Relaxed crystal structures

GdAl2Si2 (P-3m1), relaxed in PBE:
{"group": "P-3m1", "cell": {"a": 4.208, "c": 6.657}, "sites": [["Gd", "1a", 0, 0, 0], ["Al", "2d", "1/3", "2/3", 0.6427], ["Si", "2d", "1/3", "2/3", 0.2611]]}

BeAl3B5 (P-62m), relaxed in PBE:
{"group": "P-62m", "cell": {"a": 5.356, "c": 3.24}, "sites": [["Be", "1a", 0, 0, 0], ["B", "2c", "1/3", "2/3", 0], ["B", "3f", 0.3496, 0, 0], ["Al", "3g", 0.6692, 0, 0.5]]}

MgAl2B6 (P6/mmm), no spin, relaxed in PBE:
{"group": "P6/mmm", "cell": {"a": 5.258, "c": 3.306}, "sites": [["Mg", "1a", 0, 0, 0], ["Al", "2c", "1/3", "2/3", 0], ["B", "6k", 0.3355, 0, 0.5]]}

Be5Al3B4 (P-43m), relaxed in PBE:
{"group": "P-43m", "cell": {"a": 4.881}, "sites": [["Be", "1a", 0, 0, 0], ["Be", "1b", 0.5, 0.5, 0.5], ["Al", "3c", 0, 0.5, 0.5], ["Be", "3d", 0.5, 0, 0], ["B", "4e", 0.2432, 0.2432, 0.2432]]}

Be5Al3B4 (P-4m2), relaxed in PBE:
{"group": "P-4m2", "cell": {"a": 3.458, "c": 9.726}, "sites": [["Be", "1a", 0, 0, 0], ["Be", "1b", 0.5, 0.5, 0], ["Be", "1c", 0.5, 0.5, 0.5], ["Al", "1d", 0, 0, 0.5], ["Be", "2e", 0, 0, 0.2384], ["Al", "2f", 0.5, 0.5, 0.2445], ["B", "2g", 0, 0.5, 0.1159], ["B", "2g", 0, 0.5, 0.6271]]}

ScAlSi (Cmcm), relaxed in PBE:
{"group": "Cmcm", "cell": {"a": 3.911, "b": 9.693, "c": 5.492}, "sites": [["Sc", "4c", 0, 0.3059, 0.25], ["Al", "4a", 0, 0, 0], ["Si", "4c", 0, 0.6071, 0.25]]}

Be5Al3B4 (I-42m), relaxed in PBE:
{"group": "I-42m", "cell": {"a": 4.888, "c": 9.733}, "sites": [["Be", "2a", 0, 0, 0], ["Al", "2b", 0, 0, 0.5], ["Al", "4d", 0, 0.5, 0.25], ["Be", "4c", 0, 0.5, 0], ["Be", "4e", 0, 0, 0.2394], ["B", "8i", 0.2422, 0.2422, 0.1211]]}
